Relaxed structures: Fm-3m Al(110) on Cmce BaB2Se6(001)

4 cells of Al(110) on 1 of BaB2Se6(001), with [1-11] along [1-10]; the film is strained by +0.3% and −3.2% in the plane and +1.9% along its normal. The learned potential PET-MAD placed the film on the substrate, for up to three pairs of terminations. DFT then relaxed up to 6 Å on each side of the interface, with the rest of the substrate held and the rest of the film rigid, and the same atoms of each slab alone.

The slab of Cmce BaB2Se6(001) alone (8 B, 4 Ba and 24 Se atoms), relaxed in r2SCAN+rVV10:
36
Lattice="6.8294 0 0 2.4918 6.3585 0 0 0 32" pbc="T T F"
Se 4.136 3.942 6.863
Se 3.715 0.757 7.228
Se 7.254 3.172 7.222
B 3.567 2.516 8.231
B 5.671 3.95 8.229
Ba 6.807 0.021 8.597
Se 1.799 2.913 9.151
Se 5.94 5.74 9.155
Se 4.979 2.708 9.758
Se 2.931 5.715 11.989
Se 1.148 2.506 12.453
Se 6.569 6.204 12.453
B 1.059 0.723 13.427
Ba 4.661 3.179 13.427
B 8.262 5.636 13.427
Se 2.752 0.155 14.402
Se 8.173 3.853 14.402
Se 6.39 0.644 14.866
Se 4.221 3.823 17.138
Se 3.512 0.673 17.602
Se 7.413 3.334 17.602
Ba 0 0 18.577
B 3.601 2.457 18.577
B 5.72 3.902 18.577
Se 1.909 3.025 19.551
Se 5.809 5.685 19.551
Se 5.1 2.535 20.015
Se 2.85 5.826 22.233
Se 1.284 2.54 22.832
Se 6.479 6.084 22.834
Ba 4.653 3.18 23.422
B 1.026 0.743 23.751
B 8.247 5.67 23.751
Se 1.537 3.908 24.765
Se 5.113 6.348 24.767
Se 6.319 0.742 25.117

The strained slab of Fm-3m Al(110) alone (36 Al atoms), relaxed in r2SCAN+rVV10:
36
Lattice="6.8294 0 0 2.4918 6.3585 0 0 0 25.6" pbc="T T F"
Al 6.305 0.769 7.103
Al 1.806 2.359 7.103
Al 4.136 3.948 7.103
Al 6.466 5.538 7.103
Al 4.055 1.565 8.492
Al 6.386 3.154 8.492
Al 1.887 4.744 8.492
Al 4.217 6.333 8.492
Al 6.304 0.77 9.93
Al 1.806 2.36 9.93
Al 4.136 3.949 9.93
Al 6.466 5.539 9.929
Al 4.055 1.566 11.346
Al 6.386 3.155 11.346
Al 1.887 4.745 11.346
Al 4.217 6.335 11.346
Al 6.305 0.772 12.795
Al 1.806 2.362 12.795
Al 4.136 3.951 12.795
Al 6.467 5.541 12.795
Al 4.056 1.566 14.249
Al 6.387 3.156 14.249
Al 1.888 4.745 14.249
Al 4.218 6.335 14.249
Al 6.306 0.77 15.654
Al 1.807 2.36 15.654
Al 4.138 3.949 15.654
Al 6.468 5.539 15.654
Al 4.054 1.562 17.124
Al 6.384 3.152 17.124
Al 1.885 4.741 17.124
Al 4.215 6.331 17.124
Al 6.303 0.768 18.493
Al 1.804 2.358 18.493
Al 4.134 3.948 18.493
Al 6.464 5.537 18.493
